Relaxed surfaces of Ti2B3 (Cmcm)

Miller indices refer to the conventional cell with roughly a = 3.2 Å, b = 19.0 Å, c = 3.0 Å. A slab's termination, or an adsorbate's site, needn't be the most stable one. Unless it was free, the lattice is the bulk crystal's, which may come from another functional.

A (131) slab (30 B and 20 Ti atoms), relaxed in r2SCAN:
50
Lattice="4.4368 0 0 0.8879 10.0588 0 0 0 24.1387" pbc="T T F"
B 3.086 1.721 7.466
Ti 0.838 2.323 7.577
B 2.963 8.819 7.616
B 1.919 5.951 7.788
Ti 5.08 9.652 7.874
B 2.014 0.419 8.023
Ti 4.039 6.826 8.03
Ti 3.029 4.041 8.174
B 1.86 7.632 8.168
B 0.842 4.775 8.396
B 0.961 0.936 9.429
B 0.808 8.101 9.581
Ti 3.173 1.644 9.705
B 4.214 5.253 9.76
Ti 3.028 8.933 9.941
Ti 1.99 6.094 10.1
Ti 0.96 3.308 10.241
B 5.245 9.759 10.181
B 4.209 6.913 10.349
B 3.174 4.015 10.497
B 3.33 0.204 11.546
B 3.182 7.369 11.704
Ti 1.108 0.915 11.785
B 2.142 4.511 11.857
Ti 0.959 8.19 11.988
Ti 4.363 5.352 12.151
B 3.18 9.031 12.281
Ti 3.326 2.568 12.354
B 2.14 6.173 12.435
B 1.104 3.279 12.593
B 2.148 9.527 13.642
B 1.113 6.628 13.789
Ti 3.474 0.175 13.897
B 4.513 3.783 13.958
Ti 3.332 7.448 14.039
Ti 2.294 4.609 14.198
Ti 1.261 1.839 14.433
B 1.108 8.289 14.379
B 4.514 5.441 14.558
B 3.473 2.547 14.71
B 4.48 8.767 15.743
B 3.462 5.91 15.971
Ti 2.293 9.501 15.964
B 2.42 3.064 16.115
Ti 1.283 6.716 16.109
Ti 4.679 3.889 16.265
B 3.403 7.591 16.351
B 2.359 4.723 16.523
Ti 3.596 1.161 16.562
B 1.348 1.763 16.673

A (010) slab (12 B and 8 Ti atoms), relaxed in r2SCAN:
20
Lattice="3.0312 0 0 0 3.2399 0 0 0 31.9441" pbc="T T F"
Ti 2.273 0 7.418
B 0.758 1.62 8.137
B 2.273 1.62 9.032
Ti 0.758 0 9.916
B 2.273 1.62 10.798
B 0.758 1.62 11.668
Ti 2.273 0 12.532
B 0.758 1.62 13.422
B 2.273 1.62 14.336
Ti 0.758 0 15.105
Ti 2.273 1.62 16.839
B 0.758 0 17.608
B 2.273 0 18.522
Ti 0.758 1.62 19.413
B 2.273 0 20.276
B 0.758 0 21.147
Ti 2.273 1.62 22.028
B 0.758 0 22.912
B 2.273 0 23.807
Ti 0.758 1.62 24.526

A (151) slab (36 B and 24 Ti atoms), relaxed in r2SCAN:
60
Lattice="4.4368 0 0 -1.478 10.9899 0 0 0 25.5154" pbc="T T F"
Ti 0.636 4.146 7.483
B -0.458 6.027 7.463
B 0.61 8.842 7.831
B 2.906 4.804 7.871
Ti 1.683 6.821 7.879
B -0.501 7.592 8.145
B 3.087 0.778 8.249
Ti 2.714 9.603 8.244
Ti 0.835 1.336 8.494
B 0.547 10.376 8.556
Ti 3.044 2.92 9.253
B 1.837 4.94 9.251
B 2.881 7.764 9.633
B 0.805 3.569 9.692
Ti -0.368 5.71 9.755
B -0.515 10.618 10.018
Ti 0.665 8.509 10.139
B 1.843 6.452 10.164
Ti 3.174 0.27 10.422
B 2.881 9.267 10.533
B -0.227 3.793 11.14
Ti 0.954 1.802 11.269
B 3.173 2.452 11.637
Ti 1.993 4.566 11.602
B 0.815 6.634 11.573
Ti 3.031 7.387 12.011
B 1.851 9.5 11.967
B -0.223 5.317 12.058
Ti -0.368 10.148 12.335
B 0.813 8.148 12.456
B 2.143 2.686 13.059
Ti 3.324 0.686 13.181
B 1.105 1.334 13.548
Ti -0.075 3.448 13.505
B 3.179 5.517 13.458
B 2.141 4.2 13.943
Ti 0.963 6.268 13.914
B -0.217 8.382 13.878
Ti 2.002 9.032 14.246
B 3.183 7.042 14.376
B 0.075 1.567 14.982
Ti -0.218 10.564 15.093
Ti 2.291 2.326 15.376
B 1.113 4.383 15.351
B 3.471 0.217 15.497
Ti 3.324 5.125 15.76
B 2.151 7.265 15.823
B 0.075 3.071 15.882
B 1.119 5.894 16.264
Ti -0.088 7.915 16.262
B 2.409 0.458 16.96
Ti 2.121 9.498 17.021
Ti 0.242 1.231 17.272
B -0.131 10.056 17.266
B 3.457 3.242 17.371
Ti 1.273 4.013 17.637
B 0.05 6.03 17.644
B 2.346 1.992 17.685
Ti 2.32 6.688 18.033
B 3.415 4.807 18.052

A (170) slab (30 B and 20 Ti atoms), relaxed in r2SCAN:
50
Lattice="3.0312 0 0 0 14.79 0 0 0 23.8154" pbc="T T F"
B 2.273 7.405 7.483
B 0.758 11.576 7.543
B 2.273 0.873 7.606
Ti 2.273 5.048 7.585
Ti 0.758 9.115 7.762
Ti 2.273 13.23 7.85
Ti 0.758 2.537 7.863
B 0.758 6.774 7.97
B 2.273 10.938 7.998
B 0.758 0.266 8.081
B 2.273 9.789 9.413
B 2.273 3.333 9.477
B 0.758 13.935 9.494
Ti 2.273 7.465 9.716
Ti 2.273 0.945 9.908
Ti 0.758 5.071 9.922
Ti 0.758 11.583 9.862
B 0.758 9.195 10.117
B 0.758 2.755 10.192
B 2.273 13.378 10.177
B 2.273 12.262 11.549
B 0.758 1.641 11.574
B 2.273 5.832 11.575
Ti 2.273 9.942 11.764
Ti 2.273 3.446 11.91
Ti 0.758 14.057 11.905
Ti 0.758 7.561 12.051
B 2.273 1.072 12.241
B 0.758 11.671 12.24
B 0.758 5.241 12.267
B 0.758 4.125 13.639
B 2.273 14.748 13.623
B 2.273 8.308 13.698
Ti 0.758 1.768 13.908
Ti 2.273 12.432 13.893
Ti 2.273 5.92 13.953
Ti 0.758 10.038 14.1
B 2.273 3.568 14.321
B 0.758 14.17 14.338
B 0.758 7.714 14.403
B 2.273 2.447 15.734
B 0.758 6.565 15.818
B 2.273 10.729 15.845
Ti 2.273 0.177 15.952
Ti 0.758 4.273 15.966
Ti 2.273 8.388 16.054
B 0.758 1.84 16.209
Ti 0.758 12.455 16.23
B 2.273 5.927 16.272
B 0.758 10.098 16.332

A (190) slab (36 B and 24 Ti atoms), relaxed in r2SCAN:
60
Lattice="3.0312 0 0 0 17.3988 0 0 0 25.2163" pbc="T T F"
B 2.273 13.972 7.534
Ti 0.758 15.601 7.67
B 0.758 9.889 7.943
Ti 2.273 11.574 8.075
B 0.758 13.405 8.086
B 2.273 5.742 8.36
Ti 0.758 7.473 8.45
B 2.273 9.306 8.466
Ti 2.273 3.411 8.726
B 0.758 5.167 8.918
B 2.273 16.55 9.163
Ti 0.758 0.951 9.314
B 0.758 12.454 9.627
Ti 2.273 14.272 9.836
B 0.758 16.085 9.903
B 2.273 8.331 10.011
Ti 0.758 10.167 10.254
B 2.273 11.98 10.367
Ti 2.273 6.056 10.573
B 2.273 1.929 10.802
B 0.758 7.821 10.78
Ti 0.758 3.709 11.052
B 0.758 15.161 11.411
Ti 2.273 16.994 11.49
B 0.758 1.44 11.576
B 2.273 11.032 11.857
Ti 0.758 12.856 12.004
B 2.273 14.687 12.145
Ti 2.273 8.755 12.33
B 2.273 4.655 12.607
B 0.758 10.526 12.609
Ti 0.758 6.425 12.886
B 0.758 0.493 13.072
Ti 2.273 2.325 13.212
B 0.758 4.149 13.36
B 2.273 13.74 13.64
Ti 0.758 15.586 13.727
B 2.273 0.019 13.805
Ti 2.273 11.471 14.165
B 2.273 7.359 14.436
B 0.758 13.251 14.414
Ti 0.758 9.124 14.643
B 0.758 3.201 14.849
Ti 2.273 5.013 14.963
B 0.758 6.849 15.205
B 2.273 16.494 15.314
Ti 0.758 0.908 15.381
B 2.273 2.726 15.589
Ti 2.273 14.229 15.902
B 0.758 16.029 16.053
B 2.273 10.014 16.298
Ti 0.758 11.769 16.491
B 0.758 5.874 16.75
Ti 2.273 7.708 16.766
B 0.758 9.438 16.856
B 2.273 1.775 17.13
Ti 0.758 3.607 17.142
B 2.273 5.291 17.273
Ti 2.273 16.978 17.546
B 0.758 1.208 17.682

A (1 11 1) slab (48 B and 32 Ti atoms), relaxed in r2SCAN:
80
Lattice="4.4368 0 0 0.2978 15.439 0 0 0 28.2974" pbc="T T F"
Ti 3.903 8.893 7.546
B 1.721 9.37 8.048
B 2.811 10.666 8.12
Ti 1.853 7.206 8.803
Ti 0.502 11.261 8.812
B 2.748 11.882 9.327
B 4.062 7.638 9.401
B 0.675 9.038 9.441
B 3.859 13.154 9.492
Ti 4.22 5.461 10.133
Ti 2.886 9.564 10.166
Ti 1.533 13.707 10.16
B 1.991 5.905 10.709
B 3.803 14.313 10.725
B 3.033 7.302 10.77
B 0.668 10.114 10.827
B 1.703 11.512 10.799
B 0.14 0.258 10.927
Ti 2.307 0.711 11.344
Ti 2.128 3.718 11.398
Ti 0.814 7.845 11.475
Ti 3.923 12.011 11.54
B 4.352 4.178 12.021
B 0.962 5.566 12.081
B 3.031 8.375 12.171
B 4.072 9.77 12.209
B 1.702 12.578 12.184
B 2.738 14.017 12.187
Ti 0.084 1.89 12.648
Ti 3.185 6.093 12.78
Ti 0.509 14.466 12.793
Ti 1.851 10.304 12.885
B 2.29 2.34 13.273
B 3.317 3.787 13.364
B 0.961 6.629 13.478
B 2.001 8.032 13.527
B 4.072 10.845 13.598
B 0.674 12.268 13.617
Ti 2.433 0.145 14.114
Ti 1.104 4.331 14.071
Ti 4.218 8.555 14.227
Ti 2.889 12.74 14.183
B 0.211 0.617 14.681
B 1.25 2.04 14.699
B 3.321 4.853 14.77
B 4.361 6.257 14.819
B 2.005 9.099 14.933
B 3.032 10.546 15.024
Ti 3.47 2.582 15.412
Ti 2.137 6.792 15.518
Ti 0.674 13.858 15.504
Ti 0.801 10.995 15.65
B 3.62 0.308 16.113
B 1.25 3.115 16.088
B 2.291 4.51 16.126
B 2.882 14.307 16.111
B 4.36 7.32 16.216
B 0.97 8.707 16.276
Ti 1.399 0.874 16.757
Ti 4.508 5.04 16.823
Ti 3.194 9.167 16.899
Ti 3.015 12.175 16.953
B 0.745 12.627 17.37
B 3.619 1.373 17.499
B 0.217 2.772 17.471
B 2.289 5.584 17.527
B 3.331 6.981 17.589
B 1.817 14.012 17.572
Ti 2.436 3.322 18.131
Ti 4.087 14.617 18.137
Ti 1.102 7.425 18.165
B 1.76 15.171 18.805
B 0.211 3.847 18.856
B 1.259 5.247 18.897
B 2.574 1.003 18.971
Ti 0.383 1.624 19.485
Ti 3.469 5.68 19.495
B 2.511 2.22 20.177
B 3.6 3.515 20.249
Ti 1.419 3.993 20.751

A (110) slab (24 B and 16 Ti atoms), relaxed in r2SCAN:
40
Lattice="3.0312 0 0 0 9.6322 0 0 0 27.0352" pbc="T T F"
Ti 0.758 8.295 7.512
Ti 2.273 5.871 7.795
B 0.758 2.445 8.417
B 2.273 3.297 8.389
B 0.758 0.715 8.613
B 2.273 9.495 8.752
B 2.273 7.743 9.115
B 0.758 6.815 9.249
Ti 0.758 4.359 9.628
Ti 2.273 1.808 10.112
Ti 0.758 8.876 10.544
Ti 2.273 6.364 10.988
B 2.273 3.883 11.393
B 0.758 2.981 11.545
B 0.758 1.245 11.846
B 2.273 0.383 11.995
B 2.273 8.284 12.3
B 0.758 7.38 12.45
Ti 0.758 4.904 12.855
Ti 2.273 2.384 13.295
Ti 0.758 9.428 13.741
Ti 2.273 6.908 14.18
B 2.273 4.431 14.586
B 0.758 3.528 14.735
B 0.758 1.796 15.04
B 2.273 0.934 15.189
B 2.273 8.831 15.49
B 0.758 7.929 15.642
Ti 0.758 5.448 16.047
Ti 2.273 2.936 16.491
Ti 0.758 0.372 16.923
Ti 2.273 7.453 17.407
B 2.273 4.997 17.787
B 0.758 4.069 17.92
B 0.758 2.317 18.283
B 2.273 1.465 18.422
B 0.758 8.515 18.646
B 2.273 9.366 18.619
Ti 0.758 5.941 19.24
Ti 2.273 3.517 19.524

A (171) slab (36 B and 24 Ti atoms), relaxed in r2SCAN:
60
Lattice="4.4368 0 0 0.5928 12.2545 0 0 0 25.6015" pbc="T T F"
Ti 3.909 11.487 7.478
B 2.218 1.083 7.667
B 1.72 12.056 7.855
Ti 4.346 1.81 8.215
B 3.266 3.801 8.474
B 2.155 2.522 8.591
Ti 0.94 4.487 9.005
Ti 1.846 10.093 9.046
B 4.279 6.6 9.324
B 0.673 12.026 9.303
B 3.208 5.199 9.429
Ti 2.012 7.12 9.64
B 4.053 10.667 9.561
Ti 2.292 0.434 9.902
B 1.11 2.474 10.101
B 0.074 1.112 10.426
Ti 3.329 3.12 10.714
Ti 4.226 8.568 10.662
B 2.145 5.22 10.92
B 3.025 10.575 10.963
B 1.107 3.813 11.224
B 1.996 9.145 11.183
Ti 4.353 5.795 11.411
Ti 0.81 11.268 11.531
B 3.478 1.061 11.848
B 3.027 11.934 12.101
Ti 1.255 1.739 12.391
Ti 2.139 7.173 12.463
B 0.957 9.154 12.633
B 4.517 3.817 12.686
B 4.354 7.759 12.915
B 3.477 2.422 12.969
Ti 2.295 4.403 13.138
Ti 3.179 9.837 13.21
B 2 11.896 13.5
B 0.956 10.515 13.754
Ti 3.624 0.308 14.071
Ti 4.517 5.781 14.191
B 2.438 2.43 14.419
B 3.327 7.762 14.378
B 1.409 1.001 14.638
B 2.289 6.355 14.682
Ti 0.208 3.008 14.94
Ti 1.105 8.456 14.888
B 4.36 10.463 15.175
B 3.324 9.101 15.5
Ti 2.142 11.141 15.7
B 0.381 0.909 16.041
Ti 2.422 4.455 15.962
B 1.226 6.377 16.173
B 4.591 4.976 16.277
B 4.354 11.804 16.299
Ti 2.588 1.483 16.556
Ti 3.494 7.089 16.596
B 2.279 9.053 17.011
B 1.168 7.775 17.127
Ti 4.525 9.765 17.387
B 3.307 11.775 17.746
B 2.216 10.493 17.935
Ti 0.525 0.089 18.123

A (191) slab (42 B and 28 Ti atoms), relaxed in r2SCAN:
70
Lattice="4.4368 0 0 -1.7731 13.7612 0 0 0 27.1816" pbc="T T F"
Ti -0.534 10.111 7.519
B 2.81 11.928 7.922
B 1.722 10.629 7.971
Ti 0.501 12.583 8.553
Ti 1.856 8.545 8.94
B -1.688 13.249 9.011
B 1.197 0.771 9.053
B 0.676 10.429 9.392
B -0.378 9.036 9.481
Ti 3.306 1.386 9.664
Ti 2.887 11.022 10.065
B 1.139 2.042 10.17
B 2.211 3.44 10.238
Ti -0.231 6.929 10.388
B 1.704 13.021 10.509
Ti -0.06 3.928 10.613
B 0.667 11.631 10.669
B 3.034 8.828 10.885
B 1.987 7.442 10.961
Ti -0.513 13.587 11.199
Ti 0.818 9.43 11.531
B 0.074 1.885 11.653
B 3.475 0.452 11.786
Ti 2.152 5.231 11.795
B -0.363 11.418 12.078
Ti 2.281 2.391 12.213
B 3.033 10.024 12.174
B 0.954 7.186 12.336
B -0.076 5.738 12.38
Ti 1.853 12.014 12.697
Ti 3.179 7.794 12.982
B 2.447 0.279 13.241
Ti 0.067 3.63 13.422
B -0.364 12.621 13.356
B 0.957 8.392 13.63
B 1.999 9.803 13.552
Ti 0.225 0.804 13.76
B 3.32 5.574 13.826
B 2.282 4.155 13.941
Ti -0.223 10.401 14.2
Ti 1.103 6.181 14.484
B 2.002 11.009 14.846
B -1.404 12.457 14.801
Ti 2.448 2.043 14.969
B -0.077 8.171 15.007
B 3.319 6.777 15.104
B 1.254 3.981 15.395
Ti 0.804 12.964 15.386
B 0.218 2.548 15.529
Ti 2.138 8.765 15.651
Ti 3.469 4.608 15.983
B 0.969 10.752 16.22
B -0.078 9.367 16.296
B 2.289 6.564 16.513
Ti 0.352 0.506 16.569
B 1.252 5.174 16.673
Ti -1.25 11.266 16.793
B 2.518 0.994 16.943
B 3.59 2.392 17.011
Ti 0.069 7.173 17.117
Ti 1.423 3.048 17.517
B -1.103 9.159 17.701
B 2.28 7.766 17.79
B 3.532 3.663 18.129
B 0.207 4.946 18.171
Ti 1.1 9.65 18.242
Ti 2.455 5.612 18.628
B 1.234 7.566 19.211
B 0.146 6.267 19.26
Ti -0.947 8.084 19.663

A (350) slab (60 B and 40 Ti atoms), relaxed in r2SCAN:
100
Lattice="3.0312 0 0 0 29.6143 0 0 0 26.4502" pbc="T T F"
Ti 0.758 28.284 7.547
B 2.273 3.309 7.919
B 0.758 2.514 8.028
Ti 2.273 25.914 8.095
B 0.758 0.821 8.416
Ti 0.758 18.768 8.568
B 2.273 29.606 8.65
Ti 0.758 4.537 8.946
B 2.273 23.454 8.966
Ti 2.273 16.392 9.094
B 0.758 22.612 9.076
B 2.273 27.915 9.205
B 0.758 27.01 9.44
B 0.758 20.916 9.454
Ti 0.758 9.19 9.554
B 2.273 20.086 9.683
Ti 2.273 2.068 9.794
B 2.273 13.898 9.943
Ti 2.273 6.776 10.093
B 0.758 13.053 10.056
Ti 0.758 24.632 10.092
B 2.273 18.384 10.221
B 0.758 11.349 10.429
B 0.758 17.475 10.449
Ti 0.758 29.202 10.501
B 2.273 10.518 10.667
B 2.273 4.302 10.755
Ti 2.273 22.16 10.835
B 0.758 3.427 11.033
Ti 0.758 15.078 11.071
B 2.273 8.822 11.21
Ti 2.273 26.769 11.224
B 0.758 7.916 11.442
Ti 0.758 19.656 11.526
B 0.758 1.731 11.559
B 2.273 0.89 11.812
Ti 2.273 12.598 11.807
B 2.273 24.351 11.894
Ti 0.758 5.504 12.094
B 0.758 23.471 12.134
Ti 2.273 17.213 12.23
B 2.273 28.817 12.316
Ti 0.758 10.094 12.507
B 0.758 21.781 12.618
B 0.758 27.938 12.572
Ti 2.273 3.04 12.841
B 2.273 14.788 12.874
B 2.273 20.941 12.857
B 0.758 13.909 13.112
Ti 2.273 7.633 13.217
Ti 0.758 25.526 13.233
B 2.273 19.249 13.338
Ti 0.758 0.505 13.609
B 0.758 12.218 13.593
B 0.758 18.371 13.576
B 2.273 11.378 13.832
B 2.273 5.221 13.879
Ti 2.273 23.065 13.943
B 0.758 4.341 14.134
Ti 0.758 15.946 14.22
B 2.273 9.688 14.316
Ti 2.273 27.655 14.356
B 0.758 2.654 14.638
B 0.758 8.808 14.556
Ti 0.758 20.561 14.643
B 2.273 1.814 14.891
Ti 2.273 13.503 14.924
B 2.273 25.243 15.008
Ti 0.758 6.39 15.226
B 0.758 24.337 15.24
B 2.273 0.117 15.417
Ti 2.273 18.081 15.379
Ti 0.758 10.999 15.615
B 0.758 28.857 15.696
B 0.758 22.64 15.783
Ti 2.273 3.957 15.949
B 2.273 15.684 16.001
B 2.273 21.81 16.021
B 0.758 14.775 16.229
Ti 2.273 8.527 16.358
B 2.273 20.106 16.394
Ti 0.758 26.383 16.357
B 0.758 19.261 16.507
Ti 0.758 1.476 16.656
B 0.758 13.073 16.767
Ti 2.273 23.969 16.896
B 2.273 6.148 17.01
B 2.273 12.243 16.997
B 0.758 5.244 17.245
B 2.273 10.547 17.374
Ti 0.758 16.767 17.356
B 0.758 9.705 17.484
Ti 2.273 28.622 17.504
B 0.758 3.553 17.8
Ti 2.273 14.391 17.882
B 2.273 2.724 18.035
B 2.273 1.03 18.422
Ti 0.758 7.245 18.355
B 0.758 0.236 18.531
Ti 2.273 4.875 18.903

A (310) slab (60 B and 40 Ti atoms), relaxed in r2SCAN:
100
Lattice="3.0312 0 0 0 28.5311 0 0 0 25.3338" pbc="T T F"
Ti 2.273 24.731 7.523
Ti 0.758 27.169 7.51
B 0.758 21.262 7.785
B 2.273 22.128 7.837
B 2.273 18.619 7.908
B 0.758 19.505 7.857
B 2.273 16.862 8.026
Ti 0.758 13.39 8.133
B 0.758 16.01 8.174
Ti 2.273 10.932 8.349
Ti 0.758 8.197 8.509
Ti 2.273 5.737 8.582
B 0.758 0.552 8.837
B 0.758 2.29 8.833
B 2.273 3.135 8.904
B 2.273 28.221 8.879
B 2.273 26.443 9.044
B 0.758 25.508 9.074
Ti 0.758 23.036 9.186
Ti 2.273 20.436 9.347
Ti 0.758 17.858 9.487
Ti 2.273 15.252 9.613
B 0.758 11.857 9.831
B 2.273 12.78 9.769
B 0.758 10.09 9.913
B 2.273 9.216 9.964
B 0.758 6.525 10.137
B 2.273 7.452 10.091
Ti 0.758 4.05 10.254
Ti 2.273 1.467 10.45
Ti 0.758 27.406 10.589
Ti 2.273 24.863 10.752
B 0.758 21.438 10.931
B 2.273 22.353 10.884
B 0.758 19.674 11.03
B 2.273 18.8 11.077
B 0.758 16.121 11.223
B 2.273 17.036 11.17
Ti 0.758 13.609 11.36
Ti 2.273 11.056 11.493
Ti 0.758 8.442 11.646
Ti 2.273 5.894 11.82
B 0.758 2.471 12.005
B 2.273 3.384 11.952
B 0.758 0.715 12.112
B 2.273 28.375 12.164
B 0.758 25.711 12.318
B 2.273 26.623 12.27
Ti 0.758 23.199 12.457
Ti 2.273 20.646 12.595
Ti 0.758 18.009 12.739
Ti 2.273 15.456 12.877
B 2.273 12.943 13.016
B 0.758 12.031 13.064
B 2.273 9.408 13.222
B 0.758 10.279 13.17
B 2.273 7.653 13.329
B 0.758 6.74 13.382
Ti 0.758 4.23 13.514
Ti 2.273 1.682 13.687
Ti 0.758 27.598 13.841
Ti 2.273 25.046 13.974
B 2.273 22.534 14.111
B 0.758 21.618 14.164
B 2.273 18.98 14.304
B 0.758 19.854 14.256
B 0.758 16.302 14.45
B 2.273 17.217 14.403
Ti 0.758 13.792 14.582
Ti 2.273 11.249 14.745
Ti 0.758 8.657 14.884
Ti 2.273 6.074 15.079
B 0.758 2.672 15.243
B 2.273 3.598 15.196
B 2.273 0.033 15.421
B 0.758 0.908 15.369
B 2.273 26.798 15.503
B 0.758 25.875 15.565
Ti 0.758 23.403 15.721
Ti 2.273 20.797 15.847
Ti 0.758 18.219 15.987
Ti 2.273 15.619 16.148
B 0.758 12.212 16.289
B 2.273 13.146 16.26
B 0.758 6.989 16.429
B 2.273 7.834 16.5
B 2.273 9.571 16.497
B 0.758 10.434 16.455
Ti 2.273 1.926 16.825
Ti 0.758 4.387 16.752
Ti 0.758 27.722 16.985
B 2.273 22.644 17.16
Ti 2.273 25.265 17.201
B 0.758 21.793 17.307
B 0.758 20.036 17.426
B 0.758 16.527 17.497
B 2.273 17.393 17.549
B 2.273 19.15 17.476
Ti 2.273 11.486 17.823
Ti 0.758 13.923 17.811

A (120) slab (42 B and 28 Ti atoms), relaxed in r2SCAN:
70
Lattice="3.0312 0 0 0 20.0651 0 0 0 26.1207" pbc="T T F"
Ti 0.758 18.785 7.537
B 2.273 3.37 7.686
B 0.758 2.582 7.833
Ti 2.273 16.443 8.199
B 0.758 0.909 8.301
B 2.273 0.092 8.575
Ti 0.758 4.646 8.652
Ti 0.758 9.314 9.035
B 2.273 14.025 9.187
B 2.273 18.496 9.21
B 0.758 13.188 9.341
B 0.758 17.604 9.489
Ti 2.273 2.222 9.618
Ti 2.273 6.932 9.692
B 0.758 11.509 9.801
B 2.273 10.694 10.083
Ti 0.758 15.258 10.254
Ti 0.758 19.844 10.443
B 2.273 4.499 10.471
B 2.273 9.029 10.708
B 0.758 3.638 10.791
B 0.758 8.136 10.984
Ti 2.273 12.828 11.117
Ti 2.273 17.449 11.282
B 0.758 1.97 11.398
B 2.273 1.143 11.69
Ti 0.758 5.762 11.752
Ti 0.758 10.362 11.941
B 2.273 15.069 12.069
B 2.273 19.548 12.275
B 0.758 14.202 12.353
Ti 2.273 3.339 12.616
B 0.758 18.683 12.573
Ti 2.273 7.943 12.771
B 0.758 12.538 12.92
B 2.273 11.712 13.201
Ti 0.758 16.307 13.35
Ti 0.758 0.846 13.505
B 2.273 5.568 13.548
B 0.758 4.702 13.845
B 2.273 10.048 13.768
B 0.758 9.181 14.052
Ti 2.273 13.888 14.179
B 0.758 3.042 14.43
Ti 2.273 18.488 14.368
B 2.273 2.215 14.723
Ti 0.758 6.801 14.838
Ti 0.758 11.422 15.003
B 2.273 16.115 15.137
B 2.273 0.547 15.33
B 0.758 15.221 15.412
B 0.758 19.751 15.65
Ti 2.273 4.406 15.678
Ti 2.273 8.992 15.866
B 0.758 13.556 16.038
B 2.273 12.741 16.319
Ti 0.758 17.318 16.429
Ti 0.758 1.964 16.502
B 2.273 6.647 16.632
B 2.273 11.062 16.78
B 0.758 5.755 16.91
B 0.758 10.225 16.933
Ti 2.273 14.936 17.085
B 0.758 4.093 17.546
Ti 2.273 19.604 17.469
B 2.273 3.276 17.819
Ti 0.758 7.808 17.921
B 2.273 1.603 18.288
B 0.758 0.815 18.435
Ti 2.273 5.466 18.583

A (001) slab (24 B and 16 Ti atoms), relaxed in r2SCAN:
40
Lattice="3.2399 0 0 1.62 9.495 0 0 0 25.3091" pbc="T T F"
Ti 3.24 3.761 7.264
Ti 1.62 8.155 7.34
B 1.62 0.457 7.396
B 1.62 2.166 7.388
B 3.24 6.386 7.421
Ti 3.24 1.306 8.831
B 1.62 3.132 8.838
Ti 1.62 5.613 8.821
B 3.24 7.304 8.865
B 3.24 9.047 8.851
B 1.62 0.434 10.379
B 1.62 2.2 10.37
Ti 3.24 3.866 10.371
B 3.24 6.375 10.379
Ti 1.62 8.189 10.388
Ti 3.24 1.31 11.901
B 1.62 3.107 11.89
Ti 1.62 5.624 11.898
B 3.24 7.295 11.9
B 3.24 9.058 11.896
B 1.62 0.437 13.413
B 1.62 2.2 13.409
Ti 3.24 3.871 13.411
B 3.24 6.388 13.419
Ti 1.62 8.185 13.408
Ti 3.24 1.306 14.921
B 1.62 3.12 14.93
Ti 1.62 5.629 14.938
B 3.24 7.295 14.939
B 3.24 9.061 14.93
B 1.62 2.191 16.444
B 1.62 0.448 16.458
Ti 3.24 3.882 16.489
B 3.24 6.363 16.471
Ti 1.62 8.189 16.478
B 1.62 3.109 17.889
B 3.24 7.329 17.921
B 3.24 9.038 17.913
Ti 3.24 1.34 17.969
Ti 1.62 5.734 18.045

A (111) slab (30 B and 20 Ti atoms), relaxed in r2SCAN:
50
Lattice="4.4368 0 0 -1.183 9.5593 0 0 0 25.1017" pbc="T T F"
B -0.438 7.206 7.477
Ti 1.694 8.037 7.554
B -0.444 8.858 7.655
Ti 2.888 3.602 8.033
B 0.695 2.998 8.057
Ti 0.658 5.401 8.269
B 2.901 6.167 8.321
B 4.057 0.131 8.655
Ti 1.827 0.973 8.841
B 4.065 1.886 8.896
B 1.851 6.932 9.564
Ti -0.378 7.804 9.723
B 1.855 8.685 9.75
B 3.036 2.652 10.146
Ti 0.812 3.404 10.265
Ti 3.032 5.14 10.438
B 0.806 5.882 10.539
B 0.808 9.426 10.939
Ti 4.213 0.735 11.031
B 1.991 1.608 11.135
B -0.224 6.669 11.76
Ti 1.989 7.55 11.878
B -0.221 8.419 11.959
B 0.964 2.389 12.361
Ti 3.179 3.141 12.444
Ti 0.96 4.881 12.657
B 3.175 5.633 12.741
B 3.177 9.162 13.143
Ti 2.15 0.472 13.224
B -0.074 1.353 13.342
B 2.148 6.414 13.967
Ti -0.074 7.287 14.07
B 2.148 8.155 14.163
B 3.333 2.14 14.563
Ti 1.107 2.881 14.664
Ti 3.327 4.618 14.837
B 1.103 5.37 14.956
Ti 0.08 0.218 15.379
B 1.101 8.896 15.352
B 2.288 1.09 15.537
B 0.074 6.135 16.206
Ti 2.312 7.049 16.261
B 0.082 7.891 16.447
B 1.238 1.855 16.78
Ti 3.481 2.621 16.833
B 3.444 5.024 17.045
Ti 1.251 4.42 17.068
B -1.036 8.723 17.447
Ti 1.262 9.544 17.548
B 0.14 0.816 17.625

A (100) slab (42 B and 28 Ti atoms), relaxed in r2SCAN:
70
Lattice="3.0312 0 0 0 18.99 0 0 0 24.4197" pbc="T T F"
Ti 0.758 1.365 7.431
Ti 2.273 3.829 7.356
B 0.758 7.291 7.441
B 0.758 9.051 7.417
B 2.273 9.939 7.417
B 2.273 11.699 7.441
Ti 0.758 15.161 7.356
Ti 2.273 17.625 7.431
B 2.273 6.434 7.543
B 0.758 12.556 7.543
B 2.273 0.438 8.943
Ti 0.758 5.6 8.939
Ti 2.273 13.39 8.939
B 0.758 18.552 8.943
B 2.273 2.203 8.965
B 0.758 3.128 8.955
Ti 2.273 8.205 8.956
Ti 0.758 10.785 8.956
B 2.273 15.862 8.955
B 0.758 16.787 8.965
Ti 0.758 1.307 10.576
Ti 2.273 3.861 10.594
B 2.273 6.375 10.595
B 0.758 7.292 10.591
B 0.758 9.057 10.595
B 2.273 9.933 10.595
B 2.273 11.698 10.591
B 0.758 12.615 10.595
Ti 0.758 15.129 10.594
Ti 2.273 17.683 10.576
B 2.273 0.435 12.21
B 2.273 2.188 12.21
B 0.758 3.102 12.21
Ti 0.758 5.618 12.21
Ti 2.273 8.174 12.21
Ti 0.758 10.816 12.21
Ti 2.273 13.372 12.21
B 2.273 15.888 12.21
B 0.758 16.802 12.21
B 0.758 18.555 12.21
Ti 0.758 1.307 13.844
Ti 2.273 3.861 13.826
B 2.273 6.375 13.825
B 0.758 7.292 13.828
B 0.758 9.057 13.825
B 2.273 9.933 13.825
B 2.273 11.698 13.828
B 0.758 12.615 13.825
Ti 0.758 15.129 13.826
Ti 2.273 17.683 13.844
B 2.273 0.438 15.477
B 2.273 2.203 15.455
B 0.758 3.128 15.465
Ti 0.758 5.6 15.481
Ti 2.273 8.205 15.463
Ti 0.758 10.785 15.463
Ti 2.273 13.39 15.481
B 2.273 15.862 15.465
B 0.758 16.787 15.455
B 0.758 18.552 15.477
B 2.273 6.434 16.877
B 0.758 12.556 16.877
Ti 0.758 1.365 16.989
B 0.758 7.291 16.978
B 0.758 9.051 17.003
B 2.273 9.939 17.003
B 2.273 11.699 16.978
Ti 2.273 17.625 16.989
Ti 2.273 3.829 17.064
Ti 0.758 15.161 17.064
